Relaxed point defects in CaGeO3 (I41/a)

Each is one defect in a periodic cell, named by the atoms that it adds and removes. Nearby atoms may have rearranged, and its site needn't be the most stable one. Unless it was free, the lattice is the bulk crystal's, which may come from another functional.

N in place of one O atom (Ca32Ge32NO95, charge -1), relaxed in r2SCAN:
160
Lattice="0 0 12.3618 12.5187 0 0 0 12.5187 0" pbc="T T T"
Ge 6.257 0.001 0
Ca 9.428 1.57 0.035
Ca 0.006 6.261 0.001
Ca 3.081 4.7 0.051
Ge 3.309 7.812 0.085
Ge 9.205 10.971 0.089
O 11.665 2.058 0.378
O 0.846 4.166 0.387
O 6.788 8.095 0.422
O 5.739 10.693 0.422
O 2.14 0.472 0.643
O 10.374 5.79 0.633
O 4.527 6.597 0.693
O 7.997 12.196 0.701
O 3.973 2.758 0.988
O 8.531 3.5 0.979
O 2.584 8.892 1.349
O 9.948 9.918 1.368
Ge 12.506 3.115 1.531
Ca 0.012 9.37 1.522
Ge 6.265 9.394 1.542
Ca 6.248 3.135 1.572
O 5.732 0.557 1.722
O 6.788 5.709 1.72
O 0.406 7.122 2.061
O 12.146 11.676 2.102
O 9.856 0.984 2.439
O 2.674 5.304 2.398
O 9.067 7.657 2.393
O 3.454 11.134 2.388
O 11.42 3.949 2.64
O 1.043 2.279 2.683
O 4.966 8.881 2.658
O 7.563 9.92 2.66
Ge 7.847 6.446 3.006
Ge 4.672 12.342 3.005
Ca 7.816 0.038 3.122
Ca 1.556 0.051 3.062
Ca 9.372 3.129 3.094
Ca 3.111 3.167 3.092
Ca 4.679 6.239 3.118
Ca 11.007 6.209 3.084
Ge 3.125 9.385 3.09
Ge 9.393 9.392 3.097
Ge 1.547 6.403 3.224
Ge 10.935 12.34 3.174
O 7.289 2.267 3.488
O 5.212 3.996 3.489
O 11.219 8.887 3.519
O 1.303 9.933 3.513
O 3.607 1.002 3.727
O 8.907 5.268 3.732
O 2.817 7.664 3.774
O 9.707 11.138 3.793
O 6.63 7.11 4.074
O 5.887 11.68 4.075
O 11.987 0.56 4.454
N 0.489 5.62 4.456
Ge 6.252 3.135 4.636
Ca 0.007 3.212 4.613
Ge 0.007 9.402 4.637
Ca 6.254 9.391 4.657
O 8.813 8.886 4.819
O 3.692 9.929 4.812
O 10.221 2.768 5.191
O 2.319 3.458 5.216
O 8.397 0.481 5.537
O 4.108 5.778 5.535
O 10.728 6.615 5.493
O 1.742 12.198 5.481
O 5.409 2.081 5.786
O 7.112 4.178 5.783
O 0.524 8.134 5.775
O 11.988 10.708 5.752
Ge 0.014 6.241 6.119
Ge 9.544 7.822 6.107
Ge 2.949 10.973 6.096
Ca 6.259 0.001 6.181
Ge 12.515 0.009 6.178
Ca 3.174 1.565 6.155
Ca 9.362 4.711 6.151
Ca 6.241 6.258 6.176
Ca 3.132 7.818 6.194
Ca 9.347 10.958 6.211
Ge 9.569 1.557 6.264
Ge 2.928 4.712 6.271
O 0.516 1.824 6.614
O 5.388 8.345 6.578
O 7.106 10.438 6.584
O 11.938 4.414 6.679
O 8.365 6.754 6.843
O 4.123 12.04 6.83
O 10.772 0.332 6.885
O 1.754 5.915 6.949
O 10.207 9.041 7.175
O 2.289 9.767 7.173
O 8.826 2.601 7.555
O 3.692 3.653 7.558
Ca 6.255 3.134 7.704
Ge 12.501 3.113 7.742
Ge 6.247 9.387 7.725
Ca 12.507 9.383 7.741
O 11.994 6.82 7.874
O 0.522 11.961 7.905
O 6.623 0.845 8.287
O 5.887 5.414 8.289
O 2.81 1.381 8.573
O 9.7 4.868 8.577
O 3.613 7.255 8.637
O 8.908 11.535 8.628
O 11.205 2.579 8.872
O 1.295 3.623 8.859
O 7.297 8.54 8.876
O 5.207 10.248 8.875
Ge 1.582 0.178 9.184
Ge 10.944 6.081 9.155
Ca 7.819 6.302 9.234
Ca 4.695 12.479 9.241
Ge 3.127 3.128 9.272
Ge 9.387 3.128 9.277
Ca 1.554 6.295 9.295
Ca 3.125 9.386 9.27
Ca 9.383 9.393 9.276
Ca 10.955 12.486 9.303
Ge 7.836 0.184 9.358
Ge 4.674 6.076 9.361
O 4.958 2.605 9.704
O 7.556 3.649 9.702
O 1.041 8.535 9.662
O 11.465 10.252 9.668
O 9.87 7.249 9.897
O 2.654 11.527 9.918
O 9.053 1.388 9.984
O 3.455 4.867 9.981
O 12.142 5.414 10.244
O 0.372 0.836 10.259
O 5.74 6.82 10.634
O 6.78 11.96 10.638
Ge 6.256 3.131 10.821
Ca 12.515 3.128 10.841
Ca 6.254 9.388 10.792
Ge 12.514 9.39 10.808
O 2.573 2.601 10.998
O 9.943 3.649 11.001
O 3.976 9.022 11.371
O 8.54 9.761 11.38
O 4.517 0.323 11.66
O 7.999 5.938 11.654
O 2.147 6.742 11.7
O 10.372 12.041 11.714
O 6.776 1.828 11.938
O 5.737 4.434 11.937
O 11.654 8.345 11.951
O 0.858 10.43 11.955
Ge 3.31 1.548 12.279
Ge 9.205 4.714 12.277
Ca 9.432 7.828 12.332
Ca 3.091 10.946 12.332
Ge 6.262 6.266 12.36
Ca 0 12.504 12.358
